Relaxed point defects in Y3Ga5O12 (Ia-3d)

Each is one defect in a periodic cell, named by the atoms that it adds and removes. Nearby atoms may have rearranged, and its site needn't be the most stable one. Unless it was free, the lattice is the bulk crystal's, which may come from another functional.

One interstitial S atom (Ga20O48SY12, charge -2), loosely relaxed in r2SCAN:
81
Lattice="6.1412 6.1412 -6.1412 6.1412 6.1412 6.1412 6.1412 -6.1412 -6.1412" pbc="T T T"
O 12.107 -0.048 -10.45
S 10.494 1.861 -9.995
Ga 10.712 -0.159 -9.114
O 13.604 2.386 -8.953
O 9.263 0.162 -7.718
Ga 12.376 3.11 -7.745
O 8.684 3.404 -7.39
O 7.321 -1.298 -6.595
O 11.583 1.893 -6.566
O 13.05 4.279 -6.458
O 6.913 -4.236 -6.364
Ga 9.213 -1.383 -6.357
Ga 12.205 0.061 -6.169
Ga 9.348 4.65 -6.185
Y 15.409 4.623 -6.147
Y 9.263 1.616 -6.012
O 6.93 1.829 -5.844
O 8.125 5.839 -5.556
O 14.153 6.406 -5.452
O 10.376 -0.265 -5.37
O 8.796 -2.65 -4.913
O 14.708 2.701 -4.933
O 9.985 3.465 -4.908
Y 6.521 -2.651 -4.634
Ga 6.204 3.129 -4.631
Y 12.328 3.072 -4.603
O 6.569 -0.393 -4.298
O 12.629 0.745 -4.308
O 11.947 5.435 -4.312
O 15.687 4.833 -3.844
O 9.634 7.379 -3.788
O 8.972 1.288 -3.731
O 4.982 2.423 -3.437
O 7.454 3.727 -3.439
Y 10.804 0.023 -3.053
Ga 3.109 3.07 -3.096
Y 13.828 6.041 -3.134
Ga 10.762 6.121 -3.09
Y 7.711 6.153 -3.113
O 13.442 8.307 -3.107
Y 4.675 0.082 -3.049
Ga 7.766 0.114 -2.996
Ga 9.31 3.096 -3.022
O 13.523 3.698 -2.793
O 5.296 -1.976 -2.74
O 11.149 2.457 -2.694
O 8.934 -1.198 -2.405
O 2.78 1.299 -2.35
O 9.554 4.938 -2.39
O 6.554 0.759 -1.802
O 5.876 5.454 -1.819
O 11.921 6.705 -1.786
Y 6.196 3.11 -1.529
Y 12.217 9.151 -1.525
Ga 12.326 3.215 -1.39
O 8.582 2.703 -1.303
O 3.825 3.434 -1.277
O 9.912 8.86 -1.29
O 4.402 -0.263 -0.693
O 7.949 6.56 -0.719
O 10.465 0.398 -0.643
O 11.125 3.925 -0.101
Y 9.063 4.676 -0.058
Ga 0.063 0.032 -0.001
Ga 6.212 0.01 -0.01
Y 3.162 1.606 0.024
Ga 12.22 6.214 0.032
Ga 9.214 7.692 -0.049
Ga 9.223 1.612 0.127
O 11.592 10.33 0.218
O 6.641 4.443 0.3
O 5.572 1.858 0.367
O 10.44 6.508 0.669
O 8.382 2.987 1.098
Ga 6.416 3.042 1.523
O 8.901 5.053 2.466
O 5.082 3.763 2.729
Ga 3.219 3.089 3.009
Ga 8.939 3.236 2.997
Ga 7.686 6.283 3.106
O 6.524 5.52 4.316

One interstitial S atom (Ga20O48SY12), loosely relaxed in r2SCAN:
81
Lattice="6.1412 6.1412 -6.1412 6.1412 6.1412 6.1412 6.1412 -6.1412 -6.1412" pbc="T T T"
S 10.819 1.551 -10.719
O 12.067 0.189 -10.485
Ga 9.209 -3.047 -9.195
Ga 10.658 -0.012 -9.064
Ga 9.15 3.149 -9.104
O 13.507 2.362 -8.905
O 9.428 1.218 -8.317
Ga 12.258 3.07 -7.709
O 8.517 3.452 -7.315
O 7.943 -0.392 -6.769
O 11.596 1.862 -6.488
O 12.966 4.286 -6.498
O 6.9 -4.298 -6.439
Ga 9.276 -1.509 -6.172
Y 15.365 4.596 -6.151
Ga 12.286 0.036 -6.133
Y 9.172 1.553 -6.086
Ga 9.287 4.619 -6.125
Ga 12.306 6.139 -6.14
O 6.828 1.857 -5.797
O 10.452 -0.301 -5.462
O 8.063 5.815 -5.499
O 14.124 6.443 -5.486
O 8.67 -2.712 -4.907
O 14.673 2.746 -4.896
O 9.935 3.419 -4.89
Y 6.473 -2.729 -4.602
Ga 6.146 3.112 -4.607
Y 12.293 3.082 -4.598
O 6.497 -0.535 -4.286
O 12.626 0.726 -4.308
O 11.951 5.461 -4.3
O 8.906 1.247 -3.734
O 15.653 4.913 -3.701
O 9.569 7.368 -3.746
O 4.923 2.422 -3.408
O 7.396 3.76 -3.408
O 13.467 8.522 -3.33
Y 10.757 -0.03 -3.107
Y 4.604 0.05 -3.06
Ga 9.248 3.078 -3.06
Y 7.716 6.12 -3.057
Ga 10.757 6.132 -3.071
Ga 7.702 0.07 -3.022
Y 13.802 6.152 -3.047
Ga 9.255 9.19 -3.049
O 4.916 -2.306 -2.758
O 11.073 2.388 -2.712
O 13.497 3.753 -2.699
O 8.82 -1.263 -2.423
O 2.746 1.281 -2.36
O 9.569 4.912 -2.371
O 6.496 0.731 -1.817
O 5.807 5.487 -1.799
O 11.928 6.817 -1.825
Ga 12.281 3.047 -1.491
Y 6.16 3.083 -1.528
Y 12.26 9.191 -1.527
O 8.556 2.734 -1.253
O 3.803 3.429 -1.235
O 9.883 8.859 -1.231
O 10.428 0.235 -0.87
O 4.35 -0.321 -0.694
O 7.978 6.502 -0.682
O 11.575 4.298 -0.297
Ga 9.207 1.463 -0.099
Y 3.118 1.539 0.005
Y 9.191 4.642 0.006
Ga 12.258 6.189 -0.005
Ga 9.2 7.689 0.018
O 11.59 10.398 0.268
O 5.49 1.853 0.354
O 6.826 4.327 0.353
O 10.436 6.501 0.692
O 9.427 2.855 1.283
Ga 6.177 3.079 1.552
O 8.881 4.995 2.44
O 4.923 3.761 2.741
Ga 7.687 6.22 3.066
O 6.516 5.447 4.25
Ga 6.221 6.078 6.034

One interstitial S atom (Ga20O48SY12, charge +2), loosely relaxed in r2SCAN:
81
Lattice="6.1412 6.1412 -6.1412 6.1412 6.1412 6.1412 6.1412 -6.1412 -6.1412" pbc="T T T"
O 11.724 0.022 -10.266
S 11.328 1.337 -9.377
O 9.822 1.074 -8.86
O 13.558 2.48 -8.944
Ga 10.634 -1.093 -8.811
Ga 12.319 3.078 -7.667
O 8.622 3.364 -7.404
O 8.044 -0.207 -6.909
O 11.591 1.859 -6.454
O 12.967 4.327 -6.476
O 6.694 -4.304 -6.31
Ga 9.215 4.629 -6.166
Y 15.317 4.612 -6.183
Ga 9.196 -1.44 -6.139
Y 9.236 1.586 -6.022
O 6.862 1.885 -5.806
O 7.95 5.815 -5.467
O 14.104 6.539 -5.476
O 10.459 -0.307 -5.433
O 8.557 -2.679 -4.976
O 14.583 2.666 -4.957
O 9.903 3.476 -4.896
Y 6.205 -2.754 -4.63
Ga 6.162 3.088 -4.607
Y 12.248 3.099 -4.597
O 6.504 -0.547 -4.326
O 12.605 0.717 -4.274
O 11.955 5.486 -4.302
O 8.894 1.262 -3.757
O 15.474 4.79 -3.849
O 9.53 7.374 -3.777
O 4.899 2.546 -3.352
O 7.406 3.745 -3.41
O 13.581 8.543 -3.385
Y 13.787 6.183 -3.151
Ga 7.707 0.044 -3.058
Y 10.75 0.007 -3.055
Y 4.621 0.106 -3.06
Ga 15.172 2.958 -3.146
Ga 9.241 3.096 -3.065
Ga 10.749 6.171 -3.084
Y 7.71 6.087 -3.008
O 4.919 -2.274 -2.697
O 11.032 2.368 -2.713
O 13.442 3.706 -2.688
O 8.884 -1.206 -2.408
O 9.569 4.938 -2.378
O 2.699 1.267 -2.3
O 11.947 6.887 -1.879
O 6.491 0.692 -1.836
O 5.953 5.266 -1.681
Ga 12.224 3.033 -1.486
Y 12.277 9.211 -1.533
Y 6.335 2.972 -1.449
O 3.773 3.691 -1.387
O 9.888 8.894 -1.253
O 8.586 2.747 -1.231
O 4.283 -0.282 -0.672
O 7.975 6.499 -0.702
O 10.44 0.342 -0.645
O 11.63 4.398 -0.383
Ga 12.299 6.239 -0.055
Ga 6.123 0.009 -0.001
Ga 9.243 1.573 0.041
Y 9.239 4.669 -0.023
Ga 9.218 7.689 -0.043
Ga 12.264 12.225 -0.042
Y 3.034 1.546 0.05
Ga 6.18 6.144 0.071
O 5.422 1.877 0.349
O 11.586 10.404 0.299
O 6.921 4.29 0.432
O 10.475 6.554 0.681
O 9.854 2.871 1.212
Ga 6.162 3.069 1.565
O 8.909 5.057 2.378
O 4.927 3.756 2.738
Ga 3.104 3.089 3.049
Ga 9.17 3.28 3.013
Ga 7.659 6.191 3.08
O 6.498 5.449 4.294

One interstitial S atom (Ga20O48SY12, charge +4), loosely relaxed in r2SCAN:
81
Lattice="6.1412 6.1412 -6.1412 6.1412 6.1412 6.1412 6.1412 -6.1412 -6.1412" pbc="T T T"
O 11.561 0.914 -10.265
S 11.176 1.324 -8.855
O 13.593 2.418 -8.923
O 11.046 2.994 -8.863
Ga 10.675 -1.55 -8.779
O 9.727 1.004 -8.576
Ga 12.574 2.988 -7.536
O 8.599 3.371 -7.429
O 7.964 -0.233 -6.83
O 12.982 4.385 -6.504
O 6.759 -4.283 -6.435
O 11.658 1.857 -6.387
Ga 9.199 4.656 -6.212
Y 15.361 4.657 -6.164
Ga 9.153 -1.436 -6.108
Y 9.203 1.574 -6.043
O 6.832 1.88 -5.778
O 10.468 -0.317 -5.484
O 7.938 5.855 -5.476
O 14.126 6.551 -5.491
O 14.531 2.704 -4.996
O 8.536 -2.692 -4.939
O 9.875 3.489 -4.942
Y 6.249 -2.908 -4.681
Ga 6.25 3.154 -4.617
Y 12.17 3.153 -4.611
O 12.637 0.679 -4.28
O 11.939 5.522 -4.347
O 6.398 -0.681 -4.238
O 8.867 1.239 -3.784
O 15.508 4.818 -3.817
O 9.549 7.394 -3.804
O 7.474 3.777 -3.412
O 13.512 8.522 -3.401
O 4.957 2.725 -3.308
Ga 14.953 2.984 -3.18
Ga 7.697 -0.013 -3.083
Y 10.754 0.002 -3.098
Y 4.631 0.348 -3.116
Ga 9.269 3.099 -3.096
Y 7.746 6.106 -3.069
Ga 10.755 6.195 -3.098
Y 13.779 6.169 -3.136
O 11.029 2.36 -2.766
O 13.339 3.813 -2.723
O 8.89 -1.218 -2.4
O 2.673 1.306 -2.375
O 9.589 4.955 -2.389
O 6.512 0.733 -1.87
O 11.94 6.877 -1.866
O 5.944 5.234 -1.798
Ga 12.168 3.064 -1.52
Y 12.25 9.202 -1.523
Y 6.525 2.958 -1.413
O 3.606 3.588 -1.326
O 8.697 2.755 -1.23
O 9.907 8.925 -1.23
O 4.293 -0.309 -0.795
O 10.495 0.359 -0.689
O 7.971 6.494 -0.731
O 11.6 4.367 -0.343
Ga 9.193 7.708 -0.06
Ga 6.12 0.037 -0.026
Y 3.086 1.583 0.004
Y 9.293 4.682 -0.016
Ga 12.272 6.214 -0.04
Ga 9.302 1.557 0.056
Ga 6.195 6.12 0.078
O 5.427 1.888 0.298
O 6.959 4.293 0.434
O 11.632 10.527 0.384
O 10.472 6.614 0.695
O 9.844 2.847 1.254
Ga 6.117 3.076 1.538
O 9.062 5.052 2.45
O 4.919 3.765 2.729
Ga 9.022 3.265 2.97
Ga 7.694 6.146 3.044
Ga 3.124 3.092 3.05
O 6.532 5.396 4.245
Ga 6.187 6.123 5.969

One interstitial S atom (Ga20O48SY12, charge +6), loosely relaxed in r2SCAN:
81
Lattice="6.1412 6.1412 -6.1412 6.1412 6.1412 6.1412 6.1412 -6.1412 -6.1412" pbc="T T T"
O 11.697 1.013 -9.535
O 13.633 2.437 -8.963
O 10.937 3.12 -8.648
Ga 10.53 -1.041 -8.548
S 11.127 1.682 -8.342
O 9.804 0.974 -8.174
Ga 13.104 3.981 -8.199
O 9.821 -2.432 -7.484
O 8.498 3.364 -7.441
O 11.797 1.625 -7.047
O 7.882 -0.289 -6.797
O 6.746 -4.33 -6.468
O 12.921 4.37 -6.491
Ga 9.216 4.615 -6.227
Ga 9.132 -1.441 -6.057
Y 15.435 4.649 -6.099
Y 8.942 1.577 -5.981
O 6.716 1.816 -5.741
O 10.454 -0.242 -5.536
O 7.929 5.817 -5.501
O 14.115 6.525 -5.495
O 8.522 -2.726 -4.955
O 14.642 2.716 -4.989
O 9.949 3.388 -5.025
Y 6.161 -3.091 -4.701
Y 12.28 3.107 -4.717
Ga 6.136 3.15 -4.585
O 12.603 0.741 -4.419
O 11.942 5.461 -4.372
O 9.547 7.329 -3.852
O 8.87 1.239 -3.771
O 15.609 4.934 -3.807
O 6.356 -1.111 -3.607
O 7.468 3.737 -3.458
O 13.478 8.476 -3.413
O 4.881 2.581 -3.341
Ga 15.175 3.031 -3.178
Ga 10.742 6.13 -3.169
Y 13.747 6.141 -3.216
Ga 9.318 9.122 -3.15
Y 10.744 0.015 -3.139
Y 4.583 0.309 -3.092
Ga 9.304 3.112 -3.101
Y 7.758 6.074 -3.051
Ga 7.684 0.14 -3.02
O 11.072 2.361 -2.812
O 13.426 3.783 -2.81
O 2.646 1.328 -2.37
O 9.611 4.911 -2.401
O 8.747 -1.234 -2.316
O 11.91 6.889 -1.963
O 6.479 0.79 -1.83
O 6.015 5.224 -1.743
Ga 12.248 3.067 -1.589
Y 6.422 2.98 -1.469
Y 12.214 9.208 -1.544
O 9.912 8.905 -1.259
O 8.667 2.736 -1.247
O 4.276 -0.321 -0.801
O 10.507 0.354 -0.681
O 8.04 6.41 -0.687
O 11.655 4.321 -0.322
Ga 12.173 6.201 -0.237
Ga 9.225 7.677 -0.069
Ga 6.092 0.047 -0.011
Ga 9.267 1.541 0.029
Y 3.051 1.551 -0.027
Y 9.309 4.615 -0.029
Ga 6.267 5.931 0.078
O 5.371 1.867 0.29
O 11.642 10.514 0.331
O 6.978 4.201 0.468
O 10.522 6.523 0.68
O 9.874 2.752 1.325
Ga 6.071 3.011 1.532
O 8.989 5.072 2.386
O 4.88 3.786 2.694
Ga 8.903 3.319 2.935
Ga 7.67 6.24 2.966
O 6.505 5.419 4.127
Ga 6.229 6.075 5.869

One interstitial S atom (Ga20O48SY12, charge -1, atomic moments summing to 0.8 μB), loosely relaxed in r2SCAN:
81
Lattice="6.1412 6.1412 -6.1412 6.1412 6.1412 6.1412 6.1412 -6.1412 -6.1412" pbc="T T T"
O 12.041 0.118 -10.45
S 10.551 1.671 -10.175
Ga 10.648 -0.239 -8.993
O 13.544 2.427 -8.953
Ga 12.287 3.11 -7.762
O 9.248 0.165 -7.714
O 8.697 3.408 -7.369
O 7.345 -1.295 -6.551
O 11.557 1.872 -6.574
O 12.989 4.289 -6.515
O 6.91 -4.235 -6.391
Ga 9.216 -1.399 -6.329
Y 15.412 4.616 -6.163
Ga 9.325 4.663 -6.151
Ga 12.227 0.048 -6.144
Y 9.263 1.609 -5.995
O 6.925 1.798 -5.821
O 8.083 5.842 -5.51
O 14.151 6.403 -5.489
O 10.394 -0.286 -5.373
O 8.8 -2.669 -4.897
O 14.688 2.718 -4.945
O 9.971 3.47 -4.893
Y 6.524 -2.689 -4.673
Ga 6.203 3.092 -4.623
Y 12.316 3.086 -4.616
O 12.617 0.76 -4.319
O 11.941 5.45 -4.322
O 6.512 -0.47 -4.238
O 15.693 4.819 -3.848
O 9.613 7.381 -3.756
O 8.949 1.282 -3.729
O 4.968 2.414 -3.433
O 7.433 3.761 -3.443
Y 13.823 6.08 -3.171
Y 10.802 0.012 -3.06
Ga 10.77 6.131 -3.08
Y 7.716 6.173 -3.079
O 13.548 8.361 -3.106
Y 4.637 0.104 -3.047
Ga 7.754 0.096 -2.997
Ga 9.296 3.105 -3.025
O 13.513 3.73 -2.801
O 4.978 -2.122 -2.745
O 11.134 2.459 -2.704
O 8.933 -1.206 -2.409
O 9.548 4.949 -2.391
O 2.759 1.318 -2.345
O 6.528 0.742 -1.811
O 5.894 5.435 -1.802
O 11.959 6.711 -1.8
Y 6.198 3.093 -1.516
Y 12.275 9.168 -1.524
Ga 12.325 3.221 -1.423
O 8.55 2.708 -1.306
O 3.829 3.442 -1.274
O 9.936 8.873 -1.279
O 4.37 -0.246 -0.68
O 10.475 0.37 -0.7
O 7.947 6.577 -0.726
O 11.154 3.965 -0.136
Y 9.095 4.699 -0.058
Ga 9.214 7.708 -0.05
Ga 0.073 0.027 -0.045
Ga 6.197 0.015 -0.013
Y 3.159 1.613 0.031
Ga 9.224 1.581 0.047
Ga 12.217 6.189 0.037
O 6.728 4.416 0.326
O 11.646 10.369 0.251
O 5.618 1.871 0.395
O 10.447 6.529 0.663
O 8.612 2.977 1.152
Ga 6.486 3.044 1.564
O 8.881 5.1 2.43
O 5.107 3.748 2.739
Ga 3.235 3.097 3.022
Ga 9.158 3.321 3.05
Ga 9.228 9.212 3.044
Ga 7.675 6.302 3.089
O 6.542 5.511 4.3

One interstitial S atom (Ga20O48SY12, charge +1, atomic moments summing to 0.8 μB), loosely relaxed in r2SCAN:
81
Lattice="6.1412 6.1412 -6.1412 6.1412 6.1412 6.1412 6.1412 -6.1412 -6.1412" pbc="T T T"
S 10.787 1.535 -10.722
O 12.007 0.241 -10.384
Ga 10.67 -0.167 -8.998
O 13.519 2.374 -8.907
O 9.533 1.208 -8.403
Ga 12.262 3.052 -7.707
O 8.527 3.437 -7.33
O 7.976 -0.352 -6.798
O 11.603 1.844 -6.484
O 12.956 4.281 -6.508
O 6.848 -4.295 -6.398
Ga 9.276 -1.499 -6.165
Y 9.2 1.557 -6.096
Ga 9.26 4.624 -6.129
Y 15.36 4.589 -6.137
Ga 12.275 6.117 -6.144
O 6.83 1.869 -5.804
O 8.036 5.825 -5.478
O 14.094 6.432 -5.484
O 10.464 -0.303 -5.449
O 8.674 -2.698 -4.9
O 14.663 2.741 -4.898
O 9.929 3.427 -4.906
Y 6.487 -2.718 -4.602
Ga 6.14 3.108 -4.609
Y 12.291 3.083 -4.598
O 6.51 -0.533 -4.293
O 12.636 0.722 -4.292
O 11.949 5.453 -4.299
O 8.905 1.256 -3.747
O 15.637 4.88 -3.71
O 9.571 7.378 -3.747
O 4.914 2.418 -3.408
O 7.382 3.785 -3.427
O 13.506 8.521 -3.346
Y 10.765 -0.005 -3.099
Y 4.613 0.056 -3.067
Ga 9.231 3.099 -3.094
Ga 15.323 3.062 -3.051
Ga 10.762 6.142 -3.076
Y 13.793 6.148 -3.059
Ga 3.008 -2.981 -2.982
Ga 7.71 0.07 -3.028
Y 7.736 6.132 -3.029
Ga 9.269 9.203 -3.038
O 4.918 -2.361 -2.798
O 11.053 2.392 -2.715
O 13.489 3.743 -2.689
O 8.861 -1.229 -2.395
O 9.575 4.92 -2.375
O 2.738 1.258 -2.349
O 6.503 0.72 -1.814
O 5.846 5.434 -1.754
O 11.939 6.831 -1.836
Ga 12.261 3.048 -1.492
Y 6.151 3.08 -1.527
Y 12.27 9.199 -1.53
O 8.501 2.775 -1.299
O 3.788 3.437 -1.239
O 9.898 8.872 -1.219
O 10.424 0.335 -0.776
O 4.329 -0.328 -0.705
O 7.988 6.507 -0.679
O 11.586 4.311 -0.296
Ga 9.056 1.479 -0.171
Ga 0.094 -0.067 -0.084
Y 3.125 1.546 0.013
Y 9.203 4.664 -0.023
Ga 6.167 6.164 0.042
Ga 12.27 6.201 -0.016
Ga 9.211 7.695 0.021
O 11.592 10.434 0.285
O 5.485 1.848 0.354
O 6.853 4.315 0.373
O 10.447 6.504 0.692
O 9.48 2.802 1.19
Ga 6.175 3.073 1.555
O 8.894 4.967 2.419
O 4.936 3.762 2.748
Ga 7.694 6.19 3.069
O 6.504 5.457 4.267

One interstitial S atom (Ga20O48SY12, charge +3, atomic moments summing to 0.8 μB), loosely relaxed in r2SCAN:
81
Lattice="6.1412 6.1412 -6.1412 6.1412 6.1412 6.1412 6.1412 -6.1412 -6.1412" pbc="T T T"
O 11.596 0.111 -10.229
S 11.164 1.26 -9.303
Ga 10.747 -1.489 -8.9
O 13.521 2.425 -8.924
O 9.752 1.104 -8.768
Ga 12.321 3.141 -7.678
O 8.613 3.394 -7.4
O 8.018 -0.223 -6.895
O 11.588 1.861 -6.538
O 12.973 4.353 -6.471
O 6.703 -4.297 -6.319
Ga 9.192 -1.446 -6.15
Ga 9.214 4.649 -6.16
Y 15.322 4.614 -6.163
Y 9.233 1.578 -6.048
O 6.879 1.884 -5.808
O 10.459 -0.308 -5.459
O 7.935 5.831 -5.458
O 14.119 6.543 -5.474
O 14.563 2.667 -4.956
O 8.548 -2.666 -4.945
O 9.906 3.47 -4.913
Y 6.235 -2.766 -4.599
Ga 6.263 3.127 -4.635
Y 12.215 3.095 -4.628
O 6.507 -0.561 -4.324
O 12.591 0.728 -4.316
O 11.953 5.491 -4.303
O 8.89 1.265 -3.767
O 15.449 4.799 -3.805
O 9.532 7.385 -3.775
O 7.464 3.767 -3.397
O 13.582 8.554 -3.385
O 4.96 2.777 -3.336
Ga 7.71 0.044 -3.063
Y 10.741 -0.009 -3.086
Ga 15.033 2.955 -3.135
Ga 9.276 3.096 -3.068
Ga 10.757 6.186 -3.084
Y 13.786 6.165 -3.124
Y 4.625 0.071 -3.048
Y 7.749 6.089 -3.022
O 4.92 -2.227 -2.709
O 11.032 2.35 -2.721
O 13.368 3.725 -2.693
O 8.868 -1.211 -2.397
O 2.714 1.254 -2.352
O 9.594 4.942 -2.373
O 11.941 6.893 -1.865
O 6.489 0.715 -1.85
O 5.922 5.283 -1.735
Ga 12.185 3.035 -1.471
Y 12.267 9.209 -1.54
Y 6.436 2.956 -1.4
O 3.697 3.581 -1.342
O 8.649 2.751 -1.204
O 9.882 8.901 -1.236
O 4.283 -0.266 -0.673
O 10.465 0.329 -0.658
O 7.989 6.472 -0.708
O 11.613 4.39 -0.347
Ga 6.127 0.022 0.012
Y 3.064 1.58 0.041
Y 9.27 4.667 -0.005
Ga 6.17 6.137 0.037
Ga 12.294 6.239 -0.044
Ga 9.208 7.686 -0.037
Ga 9.28 1.551 0.057
O 11.635 10.445 0.304
O 5.442 1.877 0.356
O 6.929 4.29 0.423
O 10.485 6.585 0.715
O 9.93 2.798 1.275
Ga 6.159 3.081 1.572
O 8.905 5.051 2.337
O 4.915 3.753 2.741
Ga 9.143 3.323 3.031
Ga 7.654 6.199 3.018
Ga 3.088 3.085 3.07
O 6.512 5.448 4.239
Ga 6.166 6.093 6.009

One interstitial S atom (Ga20O48SY12, charge +5, atomic moments summing to 0.9 μB), loosely relaxed in r2SCAN:
81
Lattice="6.1412 6.1412 -6.1412 6.1412 6.1412 6.1412 6.1412 -6.1412 -6.1412" pbc="T T T"
O 11.59 0.933 -10.082
O 13.61 2.387 -8.943
Ga 10.682 -1.552 -8.792
O 11.064 2.982 -8.805
S 11.121 1.387 -8.736
O 9.721 1.004 -8.455
Ga 12.7 3.054 -7.559
O 8.589 3.37 -7.441
O 7.944 -0.258 -6.822
O 11.681 1.806 -6.583
O 12.996 4.391 -6.463
O 6.752 -4.296 -6.423
Ga 9.222 4.643 -6.223
Ga 9.164 -1.437 -6.107
Y 15.384 4.667 -6.148
Y 9.126 1.564 -6.018
O 6.821 1.875 -5.774
O 10.464 -0.287 -5.492
O 7.95 5.84 -5.49
O 14.122 6.556 -5.485
O 14.54 2.7 -5.002
O 9.893 3.455 -4.958
O 8.541 -2.696 -4.944
Y 6.25 -2.92 -4.678
Y 12.176 3.139 -4.616
Ga 6.257 3.163 -4.621
O 12.619 0.717 -4.322
O 11.938 5.506 -4.347
O 6.387 -0.705 -4.219
O 8.845 1.24 -3.767
O 15.504 4.837 -3.812
O 9.568 7.389 -3.812
O 7.468 3.788 -3.395
O 13.494 8.516 -3.412
O 4.963 2.743 -3.312
Ga 14.955 2.991 -3.185
Ga 7.686 -0.023 -3.073
Y 10.734 0.003 -3.105
Y 4.628 0.348 -3.119
Ga 9.275 3.093 -3.088
Y 7.78 6.097 -3.09
Ga 10.765 6.188 -3.096
Y 13.767 6.156 -3.139
O 11.03 2.349 -2.77
O 13.328 3.797 -2.739
O 8.877 -1.23 -2.389
O 2.669 1.315 -2.38
O 9.604 4.94 -2.397
O 6.507 0.734 -1.863
O 11.94 6.875 -1.861
O 5.886 5.41 -1.849
Ga 12.167 3.052 -1.52
Y 12.234 9.196 -1.53
Y 6.518 2.937 -1.431
O 3.639 3.597 -1.324
O 8.694 2.753 -1.219
O 9.902 8.926 -1.237
O 4.303 -0.318 -0.805
O 10.506 0.367 -0.661
O 7.99 6.476 -0.728
O 11.592 4.347 -0.339
Ga 9.209 7.699 -0.063
Ga 6.118 0.046 -0.016
Y 3.088 1.578 0.001
Y 9.299 4.677 -0.024
Ga 12.263 6.195 -0.038
Ga 9.299 1.56 0.069
Ga 6.208 6.087 0.071
O 5.42 1.882 0.291
O 6.929 4.282 0.397
O 11.644 10.532 0.376
O 10.481 6.606 0.698
O 9.852 2.833 1.294
Ga 6.099 3.071 1.527
O 9.036 5.067 2.426
O 4.917 3.778 2.718
Ga 3.143 3.088 3.033
Ga 8.969 3.295 2.958
Ga 7.68 6.181 3.015
O 6.524 5.408 4.206
Ga 6.212 6.108 5.933
